Relaxed structures: Hf3Ni on amorphous HfSiO4

The learned potential PET-MAD made the oxide and the electrode by melting and quenching. DFT then relaxed the atoms toward forces of 0.1 eV/Å.

A periodic stack of oxide and electrode (Hf66Ni15O76Si19), relaxed in r2SCAN:
176
Lattice="10.5 0 0 0 10.5 0 0 0 25.7854" pbc="T T T"
O 7.232 7.387 0.121
Si 10.146 2.16 0.254
O 6.593 2.699 0.302
O 5.638 9.54 0.415
O 1.217 1.857 0.67
O 1.652 9.176 0.728
Hf 5.469 1.108 0.996
Si 6.883 8.674 1.035
O 3.828 7.097 1.217
Hf 10.155 8.338 1.159
O 8.317 9.47 1.22
O 0.062 6.407 1.375
O 9.25 1.857 1.541
O 5.582 5.224 1.5
O 3.49 0.614 1.562
O 2.916 4.601 1.678
Hf 2.789 2.659 1.895
O 4.741 2.701 2.048
Si 4.093 5.701 1.968
Hf 6.714 3.775 2.097
O 8.491 4.718 2.079
O 6.789 1.014 2.454
Si 9.564 5.824 2.527
O 10.488 9.929 2.527
Hf 1.981 10.146 2.521
O 6.429 8.312 2.564
O 8.799 7.309 2.708
Hf 8.677 0.461 2.899
O 2.21 8.325 3.267
O 2.196 1.815 3.625
O 4.157 5.918 3.561
Si 7.556 7.867 3.644
O 6.436 4.064 4.047
O 10.264 5.565 3.955
O 8.223 9.139 4.401
O 6.995 6.674 4.526
O 9.376 1.157 4.594
O 2.522 10.19 4.757
Si 2.432 8.544 4.855
Si 2.727 1.311 5.139
Si 6.543 5.235 5.127
Si 3.843 6.132 5.115
O 3.729 7.758 5.393
O 4.238 1.617 5.497
O 2.429 5.485 5.497
O 1.129 8.059 5.725
Hf 0.524 5.922 5.76
O 5.134 5.545 5.92
O 7.677 4.856 6.191
Hf 9.526 8.928 6.178
O 1.631 1.756 6.253
Hf 10.083 1.446 6.411
O 10.324 4.234 6.599
Si 8.772 4.169 7.109
O 8.532 2.57 7.183
Hf 5.057 1.403 7.367
Hf 1.584 7.897 8.159
Hf 2.226 1.522 8.421
O 8.713 4.829 8.59
Hf 9.187 7.089 8.568
Hf 7.159 9.633 8.717
Hf 5.249 6.995 8.867
Hf 10.222 9.992 8.943
Hf 0.979 4.881 9.032
Hf 8.545 1.913 9.228
Hf 4.085 4.003 9.305
Hf 3.961 9.763 9.321
Ni 2.934 6.369 9.665
Hf 6.932 4.704 9.973
Hf 5.858 1.58 10.228
Ni 1.745 10.127 10.572
Ni 3.013 2.357 10.868
Hf 0.529 2.024 11.07
Hf 7.531 7.467 11.052
Hf 0.433 7.557 11.093
Ni 5.904 9.419 11.094
Ni 5.015 5.934 11.312
Hf 9.46 4.802 11.437
Hf 8.729 10.284 11.493
Ni 8.055 2.599 11.68
Hf 3.532 7.885 11.741
Hf 2.225 4.934 11.79
Hf 4.04 0.353 12.217
Hf 5.004 3.486 12.395
Ni 6.877 6.059 12.928
Hf 1.29 10.088 13.174
Hf 6.715 1.165 13.317
Ni 0.329 4.528 13.438
Hf 2.221 2.506 13.693
Hf 9.308 6.775 13.705
Hf 6.174 8.684 13.721
Hf 9.711 2.008 13.924
Hf 7.657 4.095 14.056
Hf 4.67 6.015 14.163
Ni 3.583 8.693 14.229
Hf 1.667 7.095 14.32
Hf 9.127 9.719 14.431
Ni 2.619 4.71 14.768
Ni 5.237 3.316 15.002
Hf 4.175 0.559 15.138
Ni 7.449 2.027 15.559
Hf 0.067 4.42 15.951
Hf 7.309 6.692 15.982
Hf 1.084 0.769 16.281
Ni 2.252 8.977 16.366
Hf 7.141 9.775 16.469
Hf 3.233 3.047 16.657
Ni 4.363 5.31 16.677
Hf 4.688 7.975 16.651
Hf 10.22 8.206 16.771
Ni 5.633 1.353 17.012
Hf 2.091 6.177 17.288
Hf 9.04 1.961 17.437
Hf 6.362 3.724 17.371
O 7.445 5.447 17.608
Hf 3.552 0.088 18.078
Si 7.075 8.129 18.411
Hf 0.99 3.209 18.648
Hf 9.029 4.961 18.714
O 5.584 7.437 18.927
O 10.303 8.681 19.121
Hf 0.514 0.147 19.235
O 2.458 6.458 19.346
Hf 6.862 0.292 19.4
O 8.976 0.845 19.36
Hf 4.55 5.854 19.358
O 5.737 4.172 19.511
O 8.118 7.195 19.53
O 4.856 0.361 19.872
O 2.469 10.351 20.034
Si 9.542 7.675 20.115
O 10.372 6.25 20.205
O 0.677 1.942 20.373
O 1.592 4.321 20.536
Si 1.468 5.921 20.513
O 7.081 2.026 20.6
Hf 9.163 2.438 20.749
O 8.104 4.302 20.682
Si 6.606 3.588 20.752
Si 3.641 0.612 20.91
O 7.285 9.557 20.999
O 3.252 2.141 21.21
O 4.324 5.959 21.359
O 9.476 8.198 21.689
O 1.762 6.624 21.933
Hf 1.663 2.929 22.124
O 9.624 0.941 22.155
O 5.865 3.614 22.157
Si 7.953 8.786 22.215
O 4.093 0.066 22.386
O 10.08 3.528 22.618
O 7.28 7.424 22.747
O 1.181 9.395 23.032
O 2.569 4.246 23.224
Hf 3.624 5.886 23.152
Hf 0.596 7.501 23.389
Si 8.778 0.761 23.482
O 8.209 9.737 23.522
O 2.113 1.457 23.627
Si 3.628 0.81 23.744
O 7.636 1.836 23.68
Si 9.489 4.377 23.907
O 10.046 5.881 23.877
Hf 6.205 3.165 24.066
O 7.839 4.604 24.065
O 4.904 7.451 24.15
O 5.208 4.984 24.266
Hf 6.683 6.423 24.29
O 2.35 7.182 24.39
O 4.728 1.703 24.533
Hf 1.136 10.268 24.696
O 9.866 0.953 24.835
O 3.242 10.117 24.785
O 10.28 8.58 24.993
O 9.939 3.551 25.265
Hf 3.712 8.246 25.474

A periodic stack of oxide and electrode (Hf66Ni15O76Si19), relaxed in r2SCAN:
176
Lattice="10.5 0 0 0 10.5 0 0 0 26.2852" pbc="T T T"
Hf 9.78 4.428 -0.001
O 1.296 4.202 0.101
O 3.849 5.002 0.094
O 1.699 7.264 0.416
O 4.904 0.549 0.453
O 8.814 0.758 0.562
O 4.515 8.037 0.572
O 3.289 2.505 0.729
Si 2.718 4.055 0.792
O 7.557 8.612 0.974
Hf 1.208 9.189 1.111
Hf 5.793 9.337 1.237
O 9.816 2.937 1.538
Hf 8.691 7.138 1.533
O 5.892 3.718 1.668
Si 9.674 1.361 1.803
Hf 5.049 1.96 1.883
O 0.565 0.552 2.014
O 9.608 5.288 1.973
O 7.045 6.15 2.182
O 6.573 0.607 2.413
O 2.696 4.473 2.356
O 10.064 8.286 2.659
Si 6.519 4.75 2.784
O 2.493 9.443 2.786
O 5.14 8.912 3.066
O 8.863 1.439 3.256
O 3.971 1.756 3.491
O 7.697 3.939 3.517
Hf 9.635 3.949 3.47
Si 7.542 0.529 3.749
O 1.102 2.774 3.674
Si 1.957 4.192 3.752
Si 3.709 8.9 3.76
O 5.365 4.931 3.928
Hf 1.889 0.754 3.955
O 0.777 5.247 4.113
Si 9.807 8.972 4.14
O 8.274 9.593 4.063
O 3.339 7.452 4.417
O 0.382 10.115 4.568
O 3.551 10.129 4.831
O 6.58 1.024 4.943
O 3.028 4.249 4.93
Si 4.579 4.55 5.262
O 9.914 7.883 5.366
Hf 4.62 1.3 5.546
O 9.383 4.42 5.563
O 2.49 1.64 5.721
Si 3.565 7.133 6.007
O 5.093 3.285 6.15
Hf 0.119 5.979 6.155
O 4.517 5.819 6.272
O 4.376 8.392 6.535
O 2.09 6.89 6.678
O 5.15 0.299 7.247
Hf 8.977 3.48 7.348
Hf 9.826 9.035 7.328
Hf 1.557 2.234 7.392
Ni 9.814 1.099 7.949
Si 5.105 9.081 7.858
Hf 7.27 0.326 8.089
Ni 9.615 6.605 8.36
Hf 5.021 4.041 8.528
Hf 7.255 7.59 8.684
Hf 1.645 7.661 8.667
Hf 4.06 0.965 9.147
Hf 0.55 4.47 9.207
Hf 1.24 0.152 9.538
Ni 2.852 3.255 9.457
Ni 5.349 6.285 9.973
Hf 7.797 4.714 10.111
Hf 4.168 8.564 10.243
Hf 9.115 9.563 10.224
Hf 9.426 2.13 10.289
Ni 6.387 9.821 10.292
Hf 6.373 1.99 10.611
Hf 10.145 6.8 10.877
Hf 2.612 5.928 10.966
Hf 4.912 4.344 11.662
Hf 7.012 7.186 11.75
Hf 2.489 2.184 11.803
Hf 1.672 8.981 12.118
Hf 0.343 4.162 12.376
Hf 4.499 0.084 12.575
Hf 7.441 10.194 12.553
Ni 9.36 8.53 12.697
Hf 7.848 3.273 12.893
Hf 10.195 1.001 13.024
Hf 4.334 7.599 13.023
Ni 1.076 6.7 13.246
Hf 9.011 6.148 13.815
Hf 3.014 5.036 14.056
Hf 6.02 5.376 14.3
Hf 4.777 2.46 14.387
Ni 1.488 2.904 14.437
Hf 2.278 0.556 14.613
Ni 9.639 3.258 14.613
Hf 6.986 8.231 14.834
Hf 7.687 1.018 15.192
Hf 2.185 8.023 15.158
Hf 9.952 9.126 15.153
Ni 4.516 7.053 15.538
Hf 0.548 5.217 15.709
Hf 5.038 10.129 15.712
Hf 7.898 4.039 16.223
Ni 8.325 6.681 16.216
Hf 10.383 1.469 16.314
Ni 4.73 4.612 16.545
Hf 2.558 3.157 16.697
Ni 3.244 0.764 16.993
Hf 6.099 6.665 17.346
Ni 3.846 8.642 17.305
Hf 8.147 9.532 17.43
Ni 7.884 1.78 17.56
Hf 5.363 2.425 17.57
Hf 2.753 6.392 17.595
Hf 1.43 9.472 17.728
Hf 10.067 7.031 17.839
O 8.934 0.42 18.832
O 1.42 7.303 19.015
O 4.862 2.813 19.712
O 0.892 9.88 19.754
O 9.561 6.588 19.939
Si 9.98 0.16 20.009
O 10.115 3.989 19.996
O 7.489 4.837 20.151
O 2.114 2.851 20.273
Si 9.028 5.148 20.48
Si 3.611 2.268 20.616
Hf 0.523 7.939 20.733
Si 0.564 2.946 20.777
O 10.345 1.502 20.854
O 3.596 0.714 20.981
Hf 5.729 4.412 20.98
O 4.494 5.886 21.022
O 9.358 9.504 21.035
O 2.417 8.367 21.486
O 1.258 6.015 21.847
O 4.146 3.092 21.986
O 9.238 5.216 22.098
Hf 3.204 6.653 22.345
O 0.631 3.453 22.374
Hf 3.361 9.903 22.402
Si 0.222 5.05 22.713
O 6.971 10.478 22.728
O 6.381 4.495 22.829
O 4.678 8.241 22.884
Hf 8.654 9.28 22.877
O 7.384 7.758 23.135
O 10.27 8.059 23.053
O 1.859 0.047 23.423
Si 3.729 3.466 23.545
O 3.444 5.039 23.557
O 4.565 0.478 23.86
Hf 0.687 1.577 23.945
Si 5.972 7.94 23.876
O 2.504 2.54 24
Si 6.173 0.231 24.094
O 9.388 0.238 24.174
O 2.415 7.408 24.168
O 0.208 5.315 24.281
O 4.878 3.079 24.622
O 5.519 6.628 24.731
Hf 6.152 4.642 24.763
Hf 0.407 7.41 24.913
O 6.16 9.256 24.876
O 7.069 1.278 24.982
O 9.638 2.523 25.051
Si 8.669 1.221 25.305
Hf 3.216 1.083 25.469
O 7.804 4.337 25.643
Hf 3.456 6.862 25.845
O 10.343 8.944 25.988
O 9.424 6.491 26.065
O 2.513 9.938 26.197

A periodic stack of oxide and electrode (Hf66Ni15O76Si19), relaxed in r2SCAN:
176
Lattice="10.5 0 0 0 10.5 0 0 0 25.9162" pbc="T T T"
Hf 7.842 2.936 0.009
O 3.785 5.874 0.129
O 7.848 9.176 0.308
Hf 10.374 6.485 0.473
Hf 0.632 3.272 0.669
O 1.239 7.922 0.686
Si 2.05 9.319 0.71
Si 5.094 9.152 1.262
O 9.448 2.542 1.431
O 5.659 7.613 1.405
O 3.491 9.038 1.468
O 1.212 10.462 1.518
O 8.927 7.051 1.611
O 2.09 2.77 1.867
Hf 4.445 6.154 1.876
O 7.132 3.081 2.014
O 0.312 5.02 1.996
O 4.451 3.927 2.332
Hf 8.023 8.66 2.255
O 6.007 9.835 2.411
Si 3.328 2.755 2.836
Si 6 3.738 2.91
O 9.722 9.39 2.87
O 4.212 1.442 2.964
Si 0.497 10.343 2.986
O 6.231 5.373 3.061
O 3.119 6.548 3.283
Si 10.348 5.317 3.508
O 10.497 1.254 3.611
Hf 8.771 2.164 3.556
O 7.649 0.647 3.703
O 8.754 5.169 3.703
O 7.433 7.565 3.918
O 1.678 9.755 3.932
Hf 5.638 0.579 4.063
O 0.573 6.67 4.053
Si 7.398 6.008 4.154
O 6.075 2.901 4.275
O 2.903 3.203 4.362
O 0.411 4.082 4.446
Si 2.13 6.739 4.53
O 4.338 9.624 4.527
Si 2.831 9.541 5.024
Si 1.791 3.965 5.28
O 2.493 7.975 5.525
O 8.512 2.532 5.613
O 7.013 5.364 5.571
O 2.318 5.495 5.619
O 5.497 1.139 6.147
O 2.611 0.093 6.257
Hf 6.725 3.512 6.269
O 1.752 3.115 6.641
Hf 3.599 1.965 6.716
O 4.722 3.715 6.752
Hf 9.184 1.959 7.567
Hf 2.659 6.748 7.858
Hf 5.907 0.474 8.159
Hf 2.539 9.766 8.238
Ni 4.576 8.51 8.57
Ni 7.346 3.103 8.764
Hf 1.27 3.535 8.755
Hf 4.802 4.061 8.795
Hf 9.136 4.957 9.018
Hf 7.059 7.923 8.973
Ni 3.716 1.579 9.094
Hf 9.938 9.253 9.149
Ni 0.523 6.71 9.221
Ni 8.09 0.539 9.34
Ni 6.792 5.568 9.829
Ni 2.699 5.353 9.911
Hf 1.427 0.71 10.392
Hf 4.577 6.885 10.467
Hf 9.572 2.35 10.689
Hf 4.295 10.033 10.746
Hf 6.255 2.091 10.957
Hf 1.776 8.067 10.967
Hf 3.162 3.064 11.122
Hf 9.002 7.299 11.188
Ni 5.207 4.525 11.46
Hf 7.243 9.688 11.515
Hf 0.485 5.059 11.567
Ni 9.8 10.137 11.607
Hf 7.921 4.537 11.884
Hf 6.363 7.003 12.868
Hf 3.25 5.44 13.066
Hf 4.127 1.371 13.228
Hf 1.203 2.686 13.313
Hf 3.722 8.584 13.298
Hf 1.19 10.264 13.314
Ni 9.424 6.184 13.543
Hf 8.449 1.284 13.749
Ni 9.265 3.569 13.826
Hf 5.772 3.828 13.851
Hf 8.811 8.655 14.06
Hf 1.141 7.296 14.213
Hf 6.132 9.876 14.456
Hf 7.724 5.534 15.254
Hf 0.328 4.658 15.448
Hf 4.851 6.716 15.427
Hf 3.049 0.672 15.709
Ni 2.942 8.511 15.799
Ni 0.287 9.399 15.757
Hf 0.277 1.475 15.945
Hf 3.27 3.739 15.942
Ni 7.2 7.879 15.995
Hf 5.755 1.862 16.149
Hf 8.473 2.984 16.538
Hf 8.245 10.326 16.695
Hf 9.728 7.185 16.831
Hf 2.254 6.335 17.053
Hf 4.995 9.574 17.331
Hf 5.634 4.604 17.717
Hf 1.682 9.599 17.829
Hf 0.906 3.672 18.238
Hf 3.887 1.891 18.349
O 6.371 8.72 18.534
Ni 3.191 4.619 18.926
O 9.647 6.915 18.983
Si 0.84 7.142 19.166
O 0.598 8.89 19.532
O 8.585 9.614 19.498
O 6.408 4.951 19.575
O 10.09 4.39 19.779
Hf 8.367 5.49 19.778
O 2.325 0.389 19.877
Si 7.232 8.766 19.859
Si 3.882 10.145 19.991
O 3.602 8.532 20.103
O 1.507 2.769 20.311
Si 9.923 9.593 20.431
O 7.525 7.347 20.643
O 10.381 0.624 20.651
Si 1.341 1.264 20.844
O 1.235 6.84 20.812
O 3.165 5.126 20.898
O 5.397 2.479 21.067
Hf 5.087 4.427 21.076
O 6.474 9.551 21.084
Hf 1.108 4.686 21.186
O 4.118 0.123 21.584
O 7.977 4.36 21.617
Hf 3.343 7.234 21.603
O 5.205 6.467 21.704
O 9.716 8.781 21.803
O 7.876 1.576 21.888
Hf 6.021 0.895 22.045
O 10.142 2.871 22.289
Si 8.491 2.965 22.309
O 10.127 5.705 22.321
O 1.985 8.897 22.45
O 1.664 1.229 22.509
Hf 6.38 7.94 22.534
Hf 0.453 7.551 22.788
O 1.78 3.811 22.992
O 4.444 8.424 23.086
O 2.248 6.439 23.2
Si 0.894 2.497 23.31
O 4.644 4.148 23.28
Hf 3.266 10.026 23.403
O 6.849 9.71 23.637
O 4.927 1.425 23.72
O 7.251 6.651 23.686
Hf 8.716 5.434 23.788
O 8.184 3.372 23.859
Si 4.774 2.926 24.413
Hf 2.893 4.975 24.497
O 9.946 7.059 24.466
O 0.484 2.249 24.82
O 3.325 3.077 25.131
O 2.387 9.877 25.148
Si 6.977 10.089 25.233
O 7.556 1.088 25.383
O 5.944 3.319 25.46
O 1.185 4.941 25.539
O 9.025 4.788 25.704
O 5.398 9.884 25.759

A periodic stack of oxide and electrode (Hf66Ni15O76Si19), relaxed in r2SCAN:
176
Lattice="10.5 0 0 0 10.5 0 0 0 25.8596" pbc="T T T"
Hf 3.583 5.468 0.098
O 8.849 1.657 0.165
O 6.361 1.888 0.291
Si 10.431 1.699 0.45
O 3.666 3.497 0.502
O 9.562 6.388 0.542
O 0.505 0.185 0.605
Hf 4.359 1.591 0.77
O 3.684 10.016 0.849
Si 7.701 2.424 1.016
O 1.598 4.956 1.023
O 7.049 7.158 0.979
O 7.916 4.007 1.089
Hf 0.741 6.676 1.544
O 9.92 8.6 1.581
O 2.653 1.527 1.848
O 3.762 6.313 1.845
O 0.121 2.508 1.851
Hf 8.148 5.734 2.033
Si 0.45 9.788 1.961
O 1.825 8.852 2.141
Hf 2.144 3.353 2.162
Si 3.324 9.592 2.43
O 5.211 1.36 2.571
O 7.841 1.807 2.581
O 4.645 8.721 2.728
O 9.973 5.857 2.964
O 0.091 0.141 3.252
O 3.542 4.181 3.352
Si 3.522 5.788 3.386
Si 6.502 1.389 3.486
O 7.695 7.491 3.529
O 7.248 4.874 3.624
O 1.923 6.217 3.696
O 1.011 3.526 3.882
O 3.013 10.308 3.879
Hf 10.113 2.004 3.965
O 6.732 10.346 4.093
Hf 5.687 8.122 4.216
O 4.625 6.481 4.346
Hf 0.422 5.202 4.736
O 6.546 2.317 4.78
O 9.237 3.686 4.894
Si 8.637 7.633 4.857
O 10.084 8.308 4.939
Si 7.906 4.632 5.048
O 8.94 0.533 5.271
O 8.817 6.071 5.416
Si 3.529 10.285 5.447
O 0.829 1.531 5.511
O 4.672 9.152 5.557
Si 7.529 10.289 5.559
O 7.566 8.619 5.696
Hf 0.232 10.046 5.905
O 3.941 1.271 5.98
O 6.983 4.38 6.348
O 1.474 4.553 6.33
O 2.236 9.874 6.41
Hf 5.802 2.438 6.674
Hf 2.334 2.654 6.736
O 6.64 0.386 6.758
O 4.168 3.579 6.933
Hf 1.389 5.447 8.209
Hf 7.295 5.253 8.287
Hf 1.873 10.115 8.602
Ni 9.581 6.399 8.717
Hf 9.606 8.898 8.713
Hf 7.011 10.461 8.815
Hf 4.329 4.027 8.959
Hf 9.732 1.296 9.082
Ni 7.124 7.76 9.057
Hf 4.276 7.142 9.325
Ni 1.425 7.819 9.394
Hf 6.959 2.756 9.683
Hf 1.809 2.817 9.802
Hf 9.797 4.346 10.105
Hf 4.383 1.217 10.221
Ni 2.703 5.41 10.384
Ni 6.069 5.767 10.611
Hf 8.509 6.886 11.001
Hf 5.975 8.509 11.288
Hf 3.034 9.215 11.318
Ni 1.717 0.928 11.479
Ni 10.05 2.334 11.549
Hf 10.316 9.819 11.478
Ni 7.897 4.161 11.74
Hf 0.963 6.952 11.719
Hf 7.855 1.075 11.937
Hf 5.292 3.561 12.017
Ni 5.512 0.36 12.286
Hf 3.889 6.528 12.489
Hf 2.29 3.956 12.742
Ni 7.38 9.257 13.216
Hf 3.449 1.319 13.286
Hf 10.1 4.762 13.252
Hf 6.651 6.163 13.523
Hf 0.495 1.647 13.778
Hf 9.498 7.819 13.827
Hf 1.618 9.251 13.961
Hf 4.691 9.055 14.051
Hf 7.816 3.347 14.197
Hf 8.818 0.145 14.841
Hf 4.661 3.948 14.909
Hf 1.615 6.373 14.918
Hf 6.017 1.18 14.989
Ni 2.976 0.712 15.645
Hf 4.43 6.776 15.805
Hf 7.171 8.378 15.826
Hf 1.801 3.378 15.938
Hf 9.32 5.523 16.046
Ni 6.647 5.744 16.185
Ni 0.692 0.361 16.348
Hf 9.584 2.507 16.61
Ni 5.065 9.741 16.602
Hf 10.125 8.494 16.83
Hf 2.657 9.029 16.943
Hf 6.805 3.472 17.048
Hf 4.237 1.663 17.514
Ni 1.935 6.507 17.484
Hf 7.357 0.409 17.615
Hf 3.757 4.729 17.855
Hf 8.037 6.734 18.235
Hf 0.493 4.541 18.476
Hf 1.108 1.385 18.579
O 5.411 3.457 18.76
O 9.494 8.198 18.924
Si 1.54 7.022 19.507
O 6.178 1.159 19.601
O 7.975 10.063 19.786
O 0.154 0.007 19.999
Si 9.459 9.387 20.012
Si 5.892 2.712 20.135
O 0.904 3.332 20.21
O 0.441 5.937 20.252
O 1.736 8.216 20.594
O 5.481 9.348 20.62
Si 6.636 10.477 20.674
O 7.22 3.349 20.77
Hf 2.773 2.641 21.039
O 4.737 2.55 21.213
O 2.51 0.691 21.406
O 3.094 4.773 21.45
O 9.668 8.791 21.517
O 4.475 7.082 21.646
Hf 1.237 9.815 21.795
Hf 0.391 4.661 21.854
O 7.064 7.778 21.852
Si 5.533 8.288 21.865
O 6.992 0.416 22.152
O 8.912 5.482 22.197
Si 4.18 5.612 22.301
Hf 7.43 4.031 22.58
O 5.614 4.948 22.634
O 1.583 3.089 22.751
O 9.649 3.2 22.817
Hf 8.772 7.397 22.754
O 0.283 0.665 23.008
O 0.802 6.294 23.07
O 5.172 9.135 23.215
Si 0.336 2.216 23.407
O 2.292 8.614 23.484
O 3.323 6.027 23.742
O 7.129 2.578 23.768
Si 1.946 7.032 23.903
Hf 6.581 0.731 24.131
O 9.758 8.287 24.23
O 7.428 7.029 24.412
O 4.594 0.678 24.69
Hf 3.896 9.256 24.741
O 0.609 2.38 25.018
O 7.491 9.829 25.192
O 4.869 7.702 25.421
O 5.56 5.307 25.549
Si 6.207 6.762 25.48
O 1.97 7.08 25.535
Hf 8.647 8.316 25.791

A periodic stack of oxide and electrode (Hf66Ni15O76Si19), relaxed in r2SCAN:
176
Lattice="10.5 0 0 0 10.5 0 0 0 26.282" pbc="T T T"
O 1.444 5.566 0.063
Hf 3.393 6.068 0.167
O 9.95 1.673 0.486
Hf 8.076 5.723 0.497
O 9.897 7.009 0.506
O 6.463 4.531 0.638
O 1.035 9.427 0.6
O 4.144 7.893 0.733
Si 5.487 3.278 0.821
O 3.924 3.837 1.173
O 8.939 9.857 1.665
O 5.99 2.273 1.96
Hf 0.539 5.998 1.953
O 1.265 3.534 2.099
O 2.684 5.721 2.159
O 7.358 6.907 2.173
Si 4.412 8.71 2.174
O 5.881 9.378 2.166
Si 1.466 9.464 2.171
O 9.274 5.081 2.339
O 3.081 9.637 2.339
Si 2.777 4.091 2.354
Hf 10.306 1.969 2.566
O 1.024 7.987 2.834
Hf 7.724 8.843 2.76
O 0.79 0.271 2.91
O 8.408 2.107 3.091
Si 6.841 2.545 3.329
O 4.387 7.71 3.454
O 6.785 4.147 3.588
O 3.364 3.788 3.82
Hf 7.883 5.749 3.791
O 0.773 5.658 4.137
O 9.11 7.492 4.165
O 6.068 1.76 4.493
O 0.329 2.585 4.521
O 7.658 9.685 4.548
Hf 0.505 7.468 4.949
O 6.657 6.746 5.197
Si 3.41 4.307 5.347
Hf 4.86 7.478 5.325
Hf 10.49 4.394 5.543
O 3.209 1.048 5.656
O 8.568 4.885 5.678
O 3.598 5.888 5.654
O 4.716 3.588 5.997
O 5.44 9.364 6.045
Si 7.066 9.742 6.003
Hf 1.408 1.631 6.053
O 2.064 3.784 6.126
Hf 5.035 1.51 6.156
O 1.917 8.204 6.191
O 7.04 0.717 6.651
O 0.323 0.208 6.913
Hf 8.072 6.677 7.028
O 10.339 2.978 7.131
O 7.637 8.725 7.164
Ni 0.043 6.356 7.615
Hf 5.399 4.483 7.752
Hf 3.059 6.859 7.809
Hf 0.818 8.94 7.89
Hf 8.545 3.826 7.986
Hf 1.431 4.202 8.289
Hf 5.572 8.513 8.305
Hf 7.224 1.223 8.634
Hf 10.289 1.378 8.748
Ni 4.959 2.269 8.859
Si 3.152 9.138 9.408
Hf 2.726 1.598 9.515
Hf 8.293 8.844 9.677
Hf 6.691 6.225 9.93
Hf 9.523 5.803 10.04
Hf 3.751 4.787 10.22
Ni 0.191 9.773 10.212
Ni 9.167 3.125 10.259
Hf 1.539 7.145 10.464
Hf 5.427 0.078 10.662
Hf 6.575 3.256 10.666
Hf 1.008 3.575 11.349
Hf 4.546 7.75 11.341
Hf 8.322 0.938 11.654
Hf 2.322 10.102 11.838
Ni 0.308 1.159 11.956
Ni 8.119 6.749 12.127
Ni 6.994 8.975 12.135
Hf 3.85 2.391 12.294
Ni 0.212 5.93 12.413
Ni 2.681 5.201 12.501
Hf 10.023 8.735 12.457
Hf 5.615 4.99 12.658
Hf 8.686 4.152 12.784
Hf 2.24 7.505 13.428
Ni 1.672 2.108 13.801
Hf 6.53 2.373 13.86
Hf 4.781 10.206 13.9
Hf 6.177 7.284 14.24
Hf 7.816 9.771 14.399
Hf 9.626 1.63 14.609
Hf 0.989 4.371 14.61
Hf 9.353 6.513 14.563
Hf 1.627 10.292 14.838
Hf 3.887 5.226 15.022
Ni 10.119 8.768 15.131
Hf 3.749 2.199 15.36
Ni 3.699 8.265 15.414
Ni 9.057 3.769 15.595
Hf 6.786 4.812 15.974
Hf 1.576 7.214 16.274
Ni 5.885 9.202 16.257
Hf 6.661 1.097 16.593
Hf 7.831 7.685 16.809
Ni 2.23 4.707 16.896
Hf 3.706 10.168 16.996
Hf 9.797 10.279 17.104
Hf 1.286 2.161 17.192
Hf 4.874 6.897 17.25
Hf 10.055 5.185 17.41
Hf 8.898 2.525 17.908
Hf 4.414 3.841 17.905
O 8.811 7.079 18.655
Hf 7.055 5.654 19.061
O 10.288 9.319 19.072
O 4.921 5.681 19.225
O 8.806 4.466 19.261
O 1.766 1.518 19.462
Si 9.438 8.097 19.782
O 3.56 3.468 20.043
Hf 0.069 0.603 20.124
O 9.512 2.283 20.316
Si 2.91 2.039 20.512
O 4.073 0.948 20.65
O 8.334 8.92 20.636
Si 9.296 3.844 20.704
O 7.037 6.712 20.752
O 10.317 7.226 20.792
Hf 3.784 5.35 20.861
O 0.127 4.614 21.155
O 2.144 6.263 21.236
O 5.858 9.072 21.441
Si 7.172 8.123 21.503
Si 0.591 6.106 21.647
O 8.103 4.003 21.775
Hf 5.431 0.389 21.93
O 6.852 1.697 21.921
O 2.133 2.166 21.944
O 0.361 10.275 21.951
O 4.955 5.934 22.34
Si 7.325 2.983 22.793
O 3.408 4.14 22.837
O 7.656 8.06 23.041
O 0.322 6.249 23.219
Si 2.299 3.005 23.333
O 6.004 3.744 23.361
Si 4.813 4.824 23.503
Si 0.777 10.053 23.519
O 2.376 9.8 23.683
O 4.846 0.647 23.769
O 0.887 3.51 23.859
O 8.323 2.529 23.958
O 0.076 8.813 24.413
O 0.131 0.757 24.46
O 5.54 8.575 24.526
O 2.988 2.27 24.582
Si 7.15 8.28 24.582
Hf 9.932 2.811 25.033
O 4.47 5.272 24.989
Hf 0.536 6.921 25.044
Hf 3.714 9.066 25.028
Si 4.263 1.413 25.089
O 2.536 7.376 25.075
O 8.024 9.46 25.284
O 7.419 6.888 25.361
O 5.33 2.411 25.748
O 9.328 4.52 25.765
O 3.813 0.227 26.075
Hf 9.757 10.087 26.105
